Relaxed structures: ZrCoSi3

One point defect at a time was put into ZrCoSi3: Si vacancy (site 3 of 3); Co vacancy. The perfect cell has 50 atoms. Its lattice was held, and the atoms relaxed.

A neutral Si vacancy (site 3 of 3) in ZrCoSi3 (Cmmm), 50-atom cell, relaxed in r2SCAN:
49
Lattice="-3.8354 0 -7.5764 7.6707 0 -3.7882 1.9177 -10.2213 3.7882" pbc="T T T"
Si 3.816 -1.245 -9.476
Zr 5.722 -6.717 -7.595
Zr -0.026 -3.482 -7.555
Zr 3.867 -3.482 -7.554
Si -1.918 -1.188 -7.576
Si 1.924 -1.237 -7.593
Si 1.918 -9.063 -5.663
Si 5.753 -9.063 -5.701
Co -0.002 -7.927 -5.681
Co 3.835 -7.935 -5.682
Si -0.006 -5.777 -5.658
Si 3.835 -5.777 -5.682
Si -1.947 -4.461 -5.682
Si 1.916 -4.448 -5.719
Co -1.907 -2.302 -5.68
Co 1.912 -2.299 -5.669
Co 5.758 -2.299 -5.696
Si 0.004 -1.178 -5.682
Si 3.835 -1.183 -5.682
Si 5.755 -4.448 -5.645
Si 3.831 -9.053 -3.782
Si 0 -9.038 -3.788
Zr 5.754 -6.767 -3.839
Zr 1.949 -6.717 -3.77
Zr 0 -3.507 -3.788
Zr 3.804 -3.482 -3.811
Si -1.918 -1.176 -3.794
Si 1.918 -1.176 -3.783
Si 5.747 -1.237 -3.771
Si 1.936 -9.012 -1.894
Si 5.753 -9.023 -1.894
Co 0.002 -7.927 -1.895
Co 3.854 -7.871 -1.902
Co 7.652 -7.871 -1.886
Si 0.006 -5.777 -1.918
Si 3.997 -5.639 -1.888
Si 7.509 -5.639 -1.9
Si 1.947 -4.461 -1.894
Co 5.753 -2.422 -1.894
Co 1.907 -2.302 -1.896
Si -0.004 -1.178 -1.895
Si 3.855 -1.245 -1.889
Si 7.675 -9.053 -0.006
Si 0.008 -9.02 0.013
Si 3.827 -9.02 -0.013
Zr 1.918 -6.701 0
Zr 0.026 -3.482 -0.021
Zr 5.752 -6.767 0.05
Si 1.899 -9.012 1.894

A neutral Si vacancy (site 3 of 3) in ZrCoSi3 (Cmmm), 50-atom cell, relaxed in PBEsol:
49
Lattice="-3.8212 0 -7.5223 7.6425 0 -3.7612 1.9106 -10.2044 3.7612" pbc="T T T"
Si 3.799 -1.252 -9.409
Zr 5.695 -6.699 -7.541
Zr -0.025 -3.484 -7.495
Zr 3.846 -3.483 -7.497
Si -1.911 -1.188 -7.522
Si 1.915 -1.238 -7.544
Si 5.731 -9.053 -5.66
Si 1.908 -4.443 -5.67
Co 5.736 -2.299 -5.655
Si 1.911 -9.053 -5.624
Co 0 -7.909 -5.638
Co 3.821 -7.921 -5.642
Si -0.01 -5.764 -5.613
Si 3.821 -5.767 -5.642
Si -1.954 -4.463 -5.64
Si 5.734 -4.443 -5.614
Co -1.899 -2.307 -5.64
Co 1.907 -2.299 -5.628
Si 0.004 -1.174 -5.64
Si 3.821 -1.177 -5.642
Si 0 -9.026 -3.761
Si 3.823 -9.041 -3.752
Zr 5.735 -6.752 -3.819
Zr 0 -3.503 -3.761
Zr 3.796 -3.483 -3.786
Si -1.913 -1.172 -3.769
Si 1.913 -1.172 -3.753
Zr 1.947 -6.699 -3.742
Si 5.727 -1.238 -3.739
Si 1.929 -8.991 -1.879
Si 5.732 -9.001 -1.881
Co 0 -7.909 -1.884
Co 3.838 -7.843 -1.889
Co 7.625 -7.843 -1.872
Si 0.01 -5.764 -1.909
Si 4.028 -5.611 -1.875
Si 7.435 -5.611 -1.886
Si 1.954 -4.463 -1.882
Co 5.732 -2.451 -1.881
Co 1.899 -2.307 -1.883
Si 3.843 -1.252 -1.874
Si -0.004 -1.174 -1.882
Si 0.007 -9.001 0.014
Si 3.814 -9.001 -0.014
Si 7.641 -9.041 -0.009
Zr 1.911 -6.681 0
Zr 0.025 -3.484 -0.028
Zr 5.729 -6.752 0.057
Si 1.892 -8.991 1.879

A neutral Co vacancy in ZrCoSi3 (Cmmm), 50-atom cell, relaxed in r2SCAN:
49
Lattice="-3.8354 0 -7.5764 7.6707 0 -3.7882 1.9177 -10.2213 3.7882" pbc="T T T"
Si 3.711 -1.241 -9.471
Si 1.919 -1.248 -7.715
Zr 5.746 -6.712 -7.583
Zr 0.002 -3.499 -7.566
Zr 3.843 -3.497 -7.578
Si -1.918 -1.186 -7.576
Si 1.92 -9.047 -5.677
Si 5.75 -9.047 -5.687
Co 0.003 -7.928 -5.685
Co 3.835 -7.925 -5.682
Si 0.004 -5.779 -5.677
Si 3.835 -5.783 -5.682
Si -1.917 -4.443 -5.691
Si 1.927 -4.437 -5.674
Si 5.744 -4.437 -5.691
Co -1.979 -2.285 -5.674
Co 1.912 -2.284 -5.749
Si 3.835 -1.188 -5.682
Co 5.759 -2.284 -5.615
Si -0.026 -1.193 -5.632
Si 3.836 -9.058 -3.792
Si 0 -9.041 -3.788
Si 7.658 -9.036 -3.782
Zr 1.925 -6.712 -3.781
Zr 5.749 -6.704 -3.786
Zr 0 -3.501 -3.788
Zr 3.828 -3.497 -3.787
Si -1.868 -1.19 -3.759
Si 1.868 -1.19 -3.817
Si 5.751 -1.248 -3.649
Si 1.918 -9.031 -1.902
Si 5.753 -9.035 -1.894
Co -0.003 -7.928 -1.891
Co 3.837 -7.919 -1.901
Co 7.669 -7.919 -1.888
Si -0.004 -5.779 -1.9
Si 3.867 -5.757 -1.89
Si 7.639 -5.757 -1.899
Si 1.917 -4.443 -1.886
Si 5.753 -4.281 -1.894
Co 1.979 -2.285 -1.902
Si 0.026 -1.193 -1.944
Si 3.96 -1.241 -1.894
Si 7.67 -9.058 0.003
Si 3.848 -9.036 -0.006
Zr 1.918 -6.711 0
Zr 5.758 -6.704 -0.003
Zr -0.002 -3.499 -0.01
Si 1.918 -9.031 1.902

A neutral Co vacancy in ZrCoSi3 (Cmmm), 50-atom cell, relaxed in PBEsol:
49
Lattice="-3.8212 0 -7.5223 7.6425 0 -3.7612 1.9106 -10.2044 3.7612" pbc="T T T"
Si 3.703 -1.251 -9.401
Si 1.91 -1.263 -7.664
Zr 5.72 -6.695 -7.53
Zr -0.002 -3.498 -7.508
Zr 3.83 -3.498 -7.518
Si -1.911 -1.182 -7.522
Si 5.725 -4.433 -5.651
Co 1.905 -2.286 -5.705
Si 1.912 -9.038 -5.636
Si 5.73 -9.038 -5.647
Co 0.003 -7.911 -5.645
Co 3.821 -7.913 -5.642
Si 0.003 -5.769 -5.632
Si 3.821 -5.775 -5.642
Si -1.914 -4.44 -5.647
Si 1.918 -4.433 -5.632
Co -1.966 -2.288 -5.634
Co 5.737 -2.286 -5.578
Si -0.023 -1.191 -5.604
Si 3.821 -1.184 -5.642
Si 3.824 -9.053 -3.763
Si 0 -9.024 -3.761
Si 7.633 -9.02 -3.753
Zr 1.922 -6.695 -3.753
Zr 5.729 -6.685 -3.763
Zr 0 -3.499 -3.761
Zr 3.812 -3.498 -3.766
Si 1.871 -1.187 -3.789
Si -1.871 -1.187 -3.734
Si 5.732 -1.263 -3.62
Si 1.912 -9.013 -1.886
Si 5.732 -9.016 -1.881
Co -0.003 -7.911 -1.878
Co 3.824 -7.897 -1.889
Co 7.64 -7.897 -1.872
Si -0.003 -5.769 -1.89
Si 3.869 -5.737 -1.876
Si 7.595 -5.737 -1.885
Si 1.914 -4.44 -1.875
Si 5.732 -4.219 -1.881
Co 1.966 -2.288 -1.889
Si 3.939 -1.251 -1.883
Si 0.023 -1.191 -1.918
Si 7.64 -9.053 0.002
Si 3.831 -9.02 -0.008
Zr 1.911 -6.689 0
Zr 5.735 -6.685 0.002
Zr 0.002 -3.498 -0.014
Si 1.909 -9.013 1.886
